Relaxed surfaces of ZrHf3O8 (P-4m2)

Miller indices refer to the conventional cell with roughly a = 4.0 Å, c = 10.7 Å. A slab's termination, or an adsorbate's site, needn't be the most stable one. Unless it was free, the lattice is the bulk crystal's, which may come from another functional.

A (101) slab (9 Hf, 24 O and 3 Zr atoms), relaxed in r2SCAN with the first 12 atoms held:
36
Lattice="3.9976 0 0 0 11.3145 0 0 0 24.9348" pbc="T T F"
O 1.999 0.84 11.25
O 0 6.47 11.24
Hf 1.999 2.832 12.002
Zr 0 8.49 12.002
O 0 3.302 12.18
O 1.999 8.987 12.19
O 1.999 4.825 12.755
O 0 10.509 12.765
Hf 0 5.294 12.932
Hf 1.999 10.979 12.943
O 1.999 1.657 13.695
O 0 7.287 13.685
O 0 7.961 7.548
O 1.999 2.32 7.567
O 0 4.716 8.195
O 1.999 10.405 8.159
Hf 1.999 4.116 8.333
Zr 0 9.769 8.295
O 1.999 6.186 9.033
O 0 0.534 9.059
Hf 1.999 1.051 9.112
Hf 0 6.698 9.11
O 1.999 3.109 9.984
O 0 8.739 9.962
O 0 5.012 14.954
O 1.999 10.701 14.967
Hf 1.999 1.437 15.829
Zr 0 7.093 15.845
O 0 1.954 15.897
O 1.999 7.642 15.907
Hf 0 4.007 16.6
Hf 1.999 9.699 16.625
O 1.999 3.417 16.746
O 0 9.106 16.78
O 1.999 0.185 17.382
O 0 5.809 17.376

A (112) slab (15 Hf, 40 O and 5 Zr atoms), relaxed in r2SCAN:
60
Lattice="5.6534 0 0 0 11.9999 0 0 0 27.0075" pbc="T T F"
O 5.527 7.67 7.547
O 5.548 1.682 7.589
O 4.344 4.67 7.584
O 4.327 10.696 7.583
Zr 5.482 9.37 8.535
Hf 4.412 0.382 8.593
Hf 5.477 3.366 8.585
Hf 4.416 6.357 8.575
O 4.209 2.399 9.666
O 0.032 5.396 9.657
O 4.241 8.369 9.656
O 0.024 11.414 9.665
O 2.806 0.254 9.939
O 1.429 3.241 9.936
O 2.806 6.231 9.911
O 1.446 9.27 9.921
Hf 2.755 2.084 11.035
Hf 1.486 5.076 11.022
Zr 2.764 8.091 11.017
Hf 1.479 11.09 11.03
O 1.38 0.951 12.032
O 2.861 3.946 12.026
O 1.397 6.93 12.019
O 2.858 9.966 12.034
O 4.192 1.787 12.512
O 0.05 4.775 12.501
O 4.201 7.811 12.521
O 0.047 10.795 12.514
Hf 5.605 0.673 13.504
Hf 4.29 3.665 13.5
Zr 5.611 6.673 13.504
Hf 4.29 9.681 13.508
O 0.047 2.551 14.494
O 4.201 5.535 14.487
O 0.05 8.571 14.506
O 4.192 11.559 14.495
O 1.38 0.395 14.976
O 2.858 3.381 14.974
O 1.397 6.416 14.988
O 2.861 9.4 14.982
Hf 1.479 2.256 15.978
Zr 2.764 5.255 15.991
Hf 1.486 8.27 15.985
Hf 2.755 11.263 15.973
O 2.806 1.093 17.068
O 1.446 4.076 17.087
O 2.806 7.115 17.097
O 1.429 10.105 17.071
O 0.024 1.932 17.343
O 4.209 10.948 17.341
O 4.241 4.977 17.352
O 0.032 7.95 17.351
Hf 4.412 0.964 18.414
Hf 4.416 6.989 18.432
Hf 5.477 9.98 18.423
Zr 5.482 3.977 18.473
O 4.327 2.65 19.424
O 4.344 8.677 19.424
O 5.548 11.664 19.418
O 5.527 5.676 19.46

A (100) slab (9 Hf, 24 O and 3 Zr atoms), relaxed in r2SCAN with the first 12 atoms held:
36
Lattice="3.9976 0 0 0 10.5848 0 0 0 24.9939" pbc="T T F"
O 1.999 3.162 11.498
Hf 1.999 5.292 11.498
O 0 5.794 11.498
O 1.999 7.422 11.498
Hf 0 7.924 11.498
O 0 10.053 11.498
Zr 0 0 13.496
O 1.999 0.531 13.496
O 0 2.159 13.496
Hf 1.999 2.661 13.496
O 1.999 4.791 13.496
O 0 8.426 13.496
O 0 5.733 7.283
O 1.999 7.465 7.288
O 1.999 3.291 7.515
O 0 9.905 7.504
Hf 1.999 5.217 7.589
Hf 0 7.97 7.594
Zr 0 0 9.399
O 1.999 0.535 9.441
Hf 1.999 2.649 9.425
O 0 2.147 9.461
O 1.999 4.895 9.5
O 0 8.307 9.497
O 1.999 3.057 15.49
O 0 5.81 15.531
O 1.999 7.422 15.548
O 0 10.154 15.498
Hf 1.999 5.3 15.576
Hf 0 7.928 15.57
Hf 1.999 2.721 17.401
Zr 0 10.504 17.432
O 1.999 4.651 17.478
O 0 8.574 17.49
O 1.999 0.473 17.742
O 0 2.217 17.699

A (201) slab (18 Hf, 48 O and 6 Zr atoms), relaxed in r2SCAN with the first 30 atoms held:
72
Lattice="3.9976 0 0 0 21.5437 0 0 0 27.0865" pbc="T T F"
O 0 11.781 11.242
Hf 1.999 12.274 11.335
O 1.999 1.995 11.428
O 1.999 14.367 11.73
Hf 1.999 4.088 11.823
O 0 4.581 11.917
O 1.999 6.181 12.219
Hf 0 6.673 12.312
O 0 17.939 12.405
O 0 8.766 12.707
Zr 0 20.06 12.805
O 1.999 20.582 12.904
O 0 0.638 13.206
Hf 1.999 1.131 13.299
O 1.999 12.396 13.392
O 1.999 3.224 13.694
Hf 1.999 14.489 13.787
O 0 14.982 13.881
O 1.999 16.582 14.183
Hf 0 17.074 14.276
O 0 6.796 14.369
O 0 19.167 14.671
Zr 0 8.917 14.769
O 1.999 9.439 14.868
O 0 11.039 15.17
Hf 1.999 11.532 15.263
O 1.999 1.253 15.356
O 1.999 13.625 15.658
Hf 1.999 3.346 15.752
O 0 3.839 15.845
O 1.999 2.827 7.534
O 0 5.273 7.757
Hf 1.999 4.72 7.972
O 1.999 6.97 8.105
Hf 0 7.434 8.491
O 0 18.771 8.512
O 1.999 21.292 8.694
O 0 9.347 8.753
Zr 0 20.675 8.94
O 0 1.33 9.317
Hf 1.999 1.839 9.28
O 1.999 13.204 9.517
O 0 15.678 9.698
O 1.999 4.036 9.783
Hf 1.999 15.084 9.919
O 1.999 17.273 10.285
Hf 0 17.779 10.267
O 0 7.413 10.419
Zr 0 9.688 10.746
O 0 19.955 10.756
O 1.999 10.174 10.915
O 1.999 5.451 16.163
Hf 0 5.911 16.307
O 0 17.137 16.312
O 0 8.127 16.655
Zr 0 19.362 16.838
O 1.999 19.902 16.798
Hf 1.999 0.542 17.173
O 1.999 11.574 17.302
O 0 21.497 17.412
O 1.999 2.423 17.568
Hf 1.999 13.753 17.813
O 0 14.27 17.791
Hf 0 16.433 18.103
O 0 6.206 18.319
O 1.999 15.863 18.352
Zr 0 8.107 18.613
O 0 18.336 18.561
O 1.999 8.619 19.012
Hf 1.999 10.872 19.112
O 0 10.337 19.323
O 1.999 12.768 19.554

A (100) slab (18 Hf, 48 O and 6 Zr atoms), relaxed in r2SCAN:
72
Lattice="3.9976 0 0 0 21.1695 0 0 0 26.9927" pbc="T T F"
O 0 5.742 7.306
O 1.999 7.461 7.304
O 1.999 3.324 7.489
O 0 9.878 7.477
Hf 1.999 5.253 7.627
Hf 0 7.938 7.628
O 1.999 0.529 9.267
O 0 12.749 9.296
Hf 1.999 2.675 9.377
Zr 0 10.562 9.351
O 0 2.203 9.508
O 1.999 4.935 9.533
O 0 8.269 9.527
O 1.999 11.071 9.481
O 1.999 15.187 9.52
O 0 19.215 9.507
Zr 0 21.155 9.633
Hf 1.999 13.251 9.659
O 1.999 3.197 11.434
O 0 10.021 11.426
Hf 1.999 15.877 11.384
O 0 16.401 11.437
O 1.999 18.008 11.421
Hf 0 18.529 11.385
O 0 20.767 11.55
Hf 1.999 5.3 11.589
O 0 5.792 11.58
O 1.999 7.429 11.581
Hf 0 7.919 11.588
O 1.999 13.618 11.557
O 0 2.16 13.427
Hf 1.999 2.65 13.403
Zr 0 10.597 13.4
O 1.999 11.113 13.429
O 1.999 15.341 13.439
O 0 19.049 13.441
Zr 0 0.012 13.593
O 1.999 0.529 13.564
O 1.999 4.756 13.553
O 0 8.464 13.551
O 0 12.744 13.566
Hf 1.999 13.235 13.589
O 1.999 3.034 15.436
O 0 10.182 15.443
Hf 1.999 15.884 15.404
O 0 16.376 15.412
O 1.999 18.014 15.412
Hf 0 18.504 15.404
Hf 1.999 5.292 15.609
O 0 5.816 15.556
O 1.999 7.423 15.571
Hf 0 7.945 15.608
O 1.999 13.782 15.558
O 0 20.606 15.566
Hf 1.999 2.666 17.334
Zr 0 10.57 17.36
O 1.999 0.486 17.511
O 1.999 4.602 17.473
O 0 8.631 17.485
O 0 12.788 17.485
O 1.999 15.52 17.46
O 0 18.854 17.466
Hf 1.999 13.259 17.616
Zr 0 21.146 17.642
O 0 2.165 17.697
O 1.999 11.114 17.726
Hf 1.999 15.838 19.366
Hf 0 18.523 19.365
O 1.999 13.908 19.503
O 0 20.463 19.516
O 0 16.327 19.687
O 1.999 18.046 19.688
